Relaxed structures from a DFT study of SiHOC(CH3)(CHC(CH3)(O)) adsorbed on Ni/Si-terminated NiSi(010) (axes b < a < c)

They can include metastable forms and reference structures, such as a clean host or a free molecule. Learned potentials proposed many of the starting structures, and made any amorphous part.

A slab (C5H8Ni40O2Si41), relaxed in rev-vdW-DF2 with the first 32 atoms held:
96
Lattice="11.2008 0 0 -5.6004 10.3126 0 0 0 25" pbc="T T F"
Ni 1.742 0.04 6
Ni 7.342 0.04 6
Si -0.473 0.931 6
Si 5.128 0.931 6
Ni 1.058 2.618 6
Ni 6.659 2.618 6
Si 3.273 3.509 6
Si 8.873 3.509 6
Ni 1.742 5.196 6
Ni 7.343 5.196 6
Si -0.473 6.087 6
Si 5.128 6.087 6
Ni 1.058 7.774 6
Ni 6.659 7.774 6
Si -2.328 8.666 6
Si 3.273 8.666 6
Si 2.328 1.647 7.682
Si 7.928 1.647 7.682
Ni -1.058 2.538 7.682
Ni 4.542 2.538 7.682
Si 0.473 4.225 7.682
Si 6.073 4.225 7.682
Ni -1.742 5.117 7.682
Ni 3.858 5.117 7.682
Si -3.273 6.803 7.682
Si 2.328 6.803 7.682
Ni -1.058 7.695 7.682
Ni 4.542 7.695 7.682
Si 0.473 9.382 7.682
Si 6.073 9.382 7.682
Ni -1.742 10.273 7.682
Ni 3.858 10.273 7.682
Si 3.215 3.477 9.308
Ni 7.382 5.201 9.348
Si 5.198 6.114 9.273
Ni 6.673 7.809 9.337
Si 3.281 8.719 9.349
Ni 1.743 0.039 9.409
Ni 7.34 0.061 9.386
Si -0.474 0.937 9.371
Si 5.128 0.91 9.36
Ni 1.038 2.62 9.359
Ni 6.679 2.619 9.387
Si 8.887 3.501 9.359
Ni 1.707 5.207 9.374
Si -0.491 6.101 9.357
Ni 1.034 7.792 9.352
Si -2.317 8.665 9.367
Ni 3.864 5.123 10.801
Ni 4.527 2.523 10.946
Si 2.406 6.856 10.941
Si 2.38 1.634 11.036
Si 6.021 4.273 10.97
Si -3.297 6.783 11.022
Ni 4.551 7.693 10.954
Si 0.42 9.351 11.024
Ni 9.531 0.012 11.106
Si 7.976 1.679 11.086
Ni -1.068 2.561 11.076
Si 0.47 4.188 11.065
Ni -1.714 5.1 11.063
Ni -1.112 7.654 11.113
Si 6.071 9.358 11.088
Ni -1.739 10.225 11.091
Ni 1.895 5.252 12.431
Ni 7.339 0.044 12.497
Ni 6.554 2.695 12.479
Ni 1.168 7.827 12.513
Ni 1.723 0.073 12.593
Ni 1.28 2.734 12.587
Si 5.028 5.949 12.632
Si -0.217 6.085 12.578
Ni 6.542 7.695 12.593
Si 3.269 8.661 12.633
Si 5.221 0.9 12.653
Si 3.45 3.598 12.687
Ni 7.256 5.242 12.664
Si -0.338 1.113 12.755
Si 8.707 3.501 12.777
Si -2.486 8.573 12.8
Si -2.819 6.57 14.086
O 10.12 1.5 14.216
O -1.046 5.822 14.155
C 9.496 2.798 14.458
H 7.631 1.812 14.993
C -0.438 4.975 15.127
C -0.695 3.66 15.166
C 8.344 2.524 15.438
H 1.288 6.208 15.397
H -2.971 6.668 15.58
H 7.806 3.453 15.677
H -0.134 3.104 15.928
C 0.503 5.725 16.004
H 8.745 2.089 16.367
H -0.033 6.524 16.542
H 0.976 5.057 16.735

A slab (C5H8Ni40O2Si41), relaxed in rev-vdW-DF2 with the first 32 atoms held:
96
Lattice="11.2008 0 0 -5.6004 10.3126 0 0 0 25" pbc="T T F"
Ni 1.742 0.04 6
Ni 7.342 0.04 6
Si -0.473 0.931 6
Si 5.128 0.931 6
Ni 1.058 2.618 6
Ni 6.659 2.618 6
Si 3.273 3.509 6
Si 8.873 3.509 6
Ni 1.742 5.196 6
Ni 7.343 5.196 6
Si -0.473 6.087 6
Si 5.128 6.087 6
Ni 1.058 7.774 6
Ni 6.659 7.774 6
Si -2.328 8.666 6
Si 3.273 8.666 6
Si 2.328 1.647 7.682
Si 7.928 1.647 7.682
Ni -1.058 2.538 7.682
Ni 4.542 2.538 7.682
Si 0.473 4.225 7.682
Si 6.073 4.225 7.682
Ni -1.742 5.117 7.682
Ni 3.858 5.117 7.682
Si -3.273 6.803 7.682
Si 2.328 6.803 7.682
Ni -1.058 7.695 7.682
Ni 4.542 7.695 7.682
Si 0.473 9.382 7.682
Si 6.073 9.382 7.682
Ni -1.742 10.273 7.682
Ni 3.858 10.273 7.682
Ni 1.743 0.051 9.343
Si -0.459 0.946 9.33
Si 8.871 3.516 9.341
Ni 1.763 5.196 9.332
Ni 7.351 5.202 9.348
Si -0.447 6.098 9.343
Si 5.152 6.115 9.343
Si 3.256 8.67 9.343
Ni 7.327 0.054 9.373
Si 5.119 0.942 9.357
Ni 1.069 2.626 9.368
Ni 6.645 2.626 9.352
Si 3.282 3.48 9.366
Ni 1.062 7.791 9.379
Ni 6.671 7.802 9.4
Si -2.33 8.67 9.353
Si 7.964 1.679 11.005
Ni -1.068 2.565 11.02
Si 0.484 4.238 11.013
Si 6.044 4.187 11.008
Ni -1.696 5.11 11.016
Ni 3.873 5.106 10.965
Si -3.203 6.786 11.027
Si 2.382 6.807 11.025
Ni 4.519 7.715 11.037
Si 0.425 9.389 11.04
Si 6.001 9.454 11.034
Ni -1.741 10.258 11.023
Ni 3.851 10.286 10.962
Si 2.329 1.61 11.069
Ni 4.509 2.503 11.112
Ni -1.052 7.69 11.051
Ni 6.673 7.811 12.429
Ni 7.351 0.095 12.466
Ni 7.341 5.195 12.513
Ni 1.13 7.829 12.532
Ni 1.637 0.094 12.609
Ni 6.665 2.635 12.552
Ni 1.071 2.692 12.553
Ni 1.772 5.24 12.557
Si -0.337 6.09 12.637
Si 5.226 6.059 12.571
Si 5.195 0.868 12.738
Si -0.476 1.005 12.675
Si 3.214 3.523 12.69
Si 8.806 3.478 12.689
Si -2.39 8.724 12.68
Si 3.273 8.712 12.77
O 4.479 0.417 14.18
C -1.904 9.546 14.451
Si 4.335 10.05 14.473
C -3.305 10.024 14.811
H 2.168 0.801 14.862
H -3.498 7.241 15.037
H -0.12 8.532 15.085
C -4.347 9.236 15.251
H 8.916 0.296 15.413
H 5.958 7.297 15.411
C -1.127 8.742 15.481
O 5.642 9.779 15.541
C 6.927 7.781 15.595
H -1.601 7.783 15.72
H -1.018 9.329 16.408
H -4.055 7.685 16.674

A slab (C5H8Ni40O2Si41), relaxed in rev-vdW-DF2 with the first 32 atoms held:
96
Lattice="11.2008 0 0 -5.6004 10.3126 0 0 0 25" pbc="T T F"
Ni 1.742 0.04 6
Ni 7.342 0.04 6
Si -0.473 0.931 6
Si 5.128 0.931 6
Ni 1.058 2.618 6
Ni 6.659 2.618 6
Si 3.273 3.509 6
Si 8.873 3.509 6
Ni 1.742 5.196 6
Ni 7.343 5.196 6
Si -0.473 6.087 6
Si 5.128 6.087 6
Ni 1.058 7.774 6
Ni 6.659 7.774 6
Si -2.328 8.666 6
Si 3.273 8.666 6
Si 2.328 1.647 7.682
Si 7.928 1.647 7.682
Ni -1.058 2.538 7.682
Ni 4.542 2.538 7.682
Si 0.473 4.225 7.682
Si 6.073 4.225 7.682
Ni -1.742 5.117 7.682
Ni 3.858 5.117 7.682
Si -3.273 6.803 7.682
Si 2.328 6.803 7.682
Ni -1.058 7.695 7.682
Ni 4.542 7.695 7.682
Si 0.473 9.382 7.682
Si 6.073 9.382 7.682
Ni -1.742 10.273 7.682
Ni 3.858 10.273 7.682
Si -0.436 0.92 9.311
Ni 1.06 2.632 9.335
Si 3.251 3.543 9.338
Si 8.838 3.514 9.312
Ni 7.335 5.213 9.347
Si 5.125 6.099 9.348
Si 3.232 8.665 9.321
Ni 1.772 0.042 9.361
Ni 7.331 0.045 9.388
Si 5.136 0.917 9.362
Ni 6.656 2.63 9.389
Ni 1.724 5.226 9.392
Si -0.475 6.103 9.351
Ni 1.041 7.789 9.355
Ni 6.672 7.784 9.367
Si -2.301 8.666 9.371
Ni -1.069 2.504 10.921
Si 2.352 1.649 11.024
Si 7.998 1.671 11.04
Ni 4.534 2.568 10.983
Si 0.421 4.186 11.021
Si 6.02 4.28 11.018
Ni -1.754 5.088 10.991
Ni 3.846 5.161 11.046
Si -3.238 6.797 11.035
Ni 4.508 7.714 10.972
Si 6.04 9.375 10.977
Ni 3.871 10.264 10.97
Si 2.29 6.857 11.1
Ni -1.077 7.688 11.103
Si 0.516 9.28 11.122
Ni -1.692 10.267 11.08
Ni 1.727 0.048 12.49
Si 5.31 0.998 12.521
Ni 6.698 2.724 12.499
Ni 1.697 5.203 12.502
Ni 7.297 5.259 12.546
Ni 6.707 7.857 12.525
Ni 7.414 0.085 12.553
Si -0.385 0.821 12.627
Ni 0.989 2.622 12.643
Si 3.135 3.474 12.591
Si -0.461 6.07 12.629
Si 8.837 3.545 12.708
Si 5.192 6.16 12.662
Si 3.259 8.635 12.698
Ni 1.101 7.788 12.848
Si -2.313 8.732 12.766
Si -0.527 3.315 14.238
O -1.503 8.859 14.271
C -0.818 5.986 14.531
C 0.109 7.157 14.808
C -0.285 8.486 14.752
H -2.831 5.248 14.865
H -2.728 7.023 14.917
O -0.216 4.78 15.038
H 5.979 0.207 15.104
C -2.196 6.1 15.17
H -0.753 2.387 15.396
H 1.009 6.924 15.384
C 0.376 9.536 15.595
H 1.408 9.256 15.842
H -2.079 6.048 16.266
H -0.199 9.633 16.532

A slab (C5H8Ni40O2Si41), relaxed in rev-vdW-DF2 with the first 32 atoms held:
96
Lattice="11.2008 0 0 -5.6004 10.3126 0 0 0 25" pbc="T T F"
Ni 1.742 0.04 6
Ni 7.342 0.04 6
Si -0.473 0.931 6
Si 5.128 0.931 6
Ni 1.058 2.618 6
Ni 6.659 2.618 6
Si 3.273 3.509 6
Si 8.873 3.509 6
Ni 1.742 5.196 6
Ni 7.343 5.196 6
Si -0.473 6.087 6
Si 5.128 6.087 6
Ni 1.058 7.774 6
Ni 6.659 7.774 6
Si -2.328 8.666 6
Si 3.273 8.666 6
Si 2.328 1.647 7.682
Si 7.928 1.647 7.682
Ni -1.058 2.538 7.682
Ni 4.542 2.538 7.682
Si 0.473 4.225 7.682
Si 6.073 4.225 7.682
Ni -1.742 5.117 7.682
Ni 3.858 5.117 7.682
Si -3.273 6.803 7.682
Si 2.328 6.803 7.682
Ni -1.058 7.695 7.682
Ni 4.542 7.695 7.682
Si 0.473 9.382 7.682
Si 6.073 9.382 7.682
Ni -1.742 10.273 7.682
Ni 3.858 10.273 7.682
Ni 7.357 0.051 9.345
Si -0.454 0.956 9.335
Si 5.148 0.966 9.327
Si 3.251 3.519 9.344
Ni 7.368 5.191 9.341
Si -0.453 6.069 9.33
Si 5.159 6.086 9.324
Si -2.372 8.671 9.334
Si 3.281 8.659 9.346
Ni 1.721 0.07 9.409
Ni 1.044 2.645 9.354
Ni 6.672 2.642 9.383
Si 8.88 3.486 9.353
Ni 1.731 5.202 9.397
Ni 1.059 7.781 9.35
Ni 6.661 7.777 9.362
Ni 3.837 0.012 10.944
Si 7.979 1.646 11.026
Ni 4.5 2.575 11.007
Si 6.091 4.258 11.04
Ni -1.698 5.069 10.974
Ni 3.907 5.133 11.004
Si 2.377 6.814 11.002
Ni -1.079 7.681 10.956
Ni 4.565 7.651 11.036
Si 0.393 9.405 10.962
Ni 3.899 10.267 10.97
Si 2.299 1.74 11.094
Ni -1.079 2.535 11.081
Si 0.451 4.189 11.11
Si -3.256 6.712 11.053
Si 6.062 9.325 11.072
Ni 1.773 0.071 12.502
Ni 7.301 0.056 12.48
Ni 6.6 2.615 12.477
Ni 1.743 5.305 12.526
Ni 1.075 7.877 12.48
Si -0.343 0.924 12.617
Si 5.16 0.891 12.624
Si -0.406 6.208 12.633
Ni 6.735 7.752 12.591
Si -2.347 8.682 12.585
Si 3.191 8.665 12.585
Si 3.221 3.577 12.66
Si 5.294 6 12.69
Ni 1.079 2.736 12.789
Ni 7.46 5.109 12.751
Si 8.74 3.232 12.919
O 9.868 0.931 13.992
Si -2.076 5.758 14.226
C 9.647 2.279 14.452
C -0.19 2.85 14.77
H 0.566 2.111 15.075
H -2.598 6.764 15.206
C -0.052 4.102 15.324
H 7.769 1.697 15.355
O -1.082 4.947 15.395
H 1.52 5.537 15.517
C 8.711 2.183 15.653
H 1.998 3.864 15.942
C 1.186 4.599 15.992
H 8.482 3.176 16.061
H 9.188 1.574 16.437
H 0.959 4.833 17.044

A slab (C5H8Ni40O2Si41), relaxed in rev-vdW-DF2 with the first 32 atoms held:
96
Lattice="11.2008 0 0 -5.6004 10.3126 0 0 0 25" pbc="T T F"
Ni 1.742 0.04 6
Ni 7.342 0.04 6
Si -0.473 0.931 6
Si 5.128 0.931 6
Ni 1.058 2.618 6
Ni 6.659 2.618 6
Si 3.273 3.509 6
Si 8.873 3.509 6
Ni 1.742 5.196 6
Ni 7.343 5.196 6
Si -0.473 6.087 6
Si 5.128 6.087 6
Ni 1.058 7.774 6
Ni 6.659 7.774 6
Si -2.328 8.666 6
Si 3.273 8.666 6
Si 2.328 1.647 7.682
Si 7.928 1.647 7.682
Ni -1.058 2.538 7.682
Ni 4.542 2.538 7.682
Si 0.473 4.225 7.682
Si 6.073 4.225 7.682
Ni -1.742 5.117 7.682
Ni 3.858 5.117 7.682
Si -3.273 6.803 7.682
Si 2.328 6.803 7.682
Ni -1.058 7.695 7.682
Ni 4.542 7.695 7.682
Si 0.473 9.382 7.682
Si 6.073 9.382 7.682
Ni -1.742 10.273 7.682
Ni 3.858 10.273 7.682
Si -0.459 0.969 9.326
Si 3.258 3.523 9.33
Si 5.138 6.085 9.337
Si 3.232 8.672 9.316
Ni 1.769 0.039 9.354
Ni 7.334 0.055 9.36
Si 5.139 0.908 9.36
Ni 1.062 2.634 9.364
Ni 6.672 2.642 9.38
Si 8.879 3.524 9.364
Ni 1.729 5.206 9.389
Ni 7.356 5.211 9.351
Si -0.485 6.094 9.36
Ni 1.04 7.78 9.36
Ni 6.674 7.78 9.371
Si -2.316 8.662 9.365
Ni 4.576 2.541 10.941
Ni 4.499 7.697 10.939
Ni 3.858 10.308 10.949
Si 2.418 1.623 10.991
Si 7.947 1.67 11.041
Si 0.425 4.213 11.02
Ni 3.832 5.109 11.029
Si 2.351 6.811 11.037
Si 6.008 9.413 10.958
Ni -1.095 2.545 11.071
Si 6.077 4.295 11.055
Ni -1.7 5.12 11.088
Si -3.29 6.757 11.074
Ni -1.072 7.681 11.052
Si 0.491 9.342 11.073
Ni -1.681 10.229 11.122
Ni 1.723 0.05 12.501
Ni 6.64 2.692 12.506
Ni 6.506 7.857 12.477
Ni 7.402 0.08 12.563
Ni 1.083 2.589 12.553
Si 3.29 3.406 12.629
Ni 1.705 5.138 12.618
Si 5.163 6.071 12.641
Ni 1.219 7.839 12.605
Si -0.399 0.854 12.662
Si 5.251 0.948 12.668
Ni 7.317 5.312 12.745
Si -2.51 8.555 12.685
Si 3.374 8.714 12.7
Si 8.766 3.569 12.753
Si -0.371 6.219 12.751
O -2.115 7.836 14.126
Si 0.817 3.864 14.346
C -1.519 6.532 14.344
C -2.575 5.431 14.395
C -2.012 3.995 14.595
O -0.67 3.925 15.063
H 7.861 5.663 15.162
H 7.281 3.229 15.309
H 0.01 7.545 15.499
H 8.661 2.13 15.575
C 8.347 3.184 15.574
H 1.669 3.87 15.576
C -0.746 6.758 15.653
H -0.259 5.86 16.039
H -1.46 7.12 16.41
H 8.478 3.596 16.588
